Relaxed crystal structures

Cr3B4 (Immm), relaxed in PBEsol:
{"group": "Immm", "cell": {"a": 2.921, "b": 2.883, "c": 12.928}, "sites": [["Cr", "2a", 0, 0, 0], ["Cr", "4j", 0.5, 0, 0.1861], ["B", "4i", 0, 0, 0.4335], ["B", "4j", 0.5, 0, 0.3596]]}
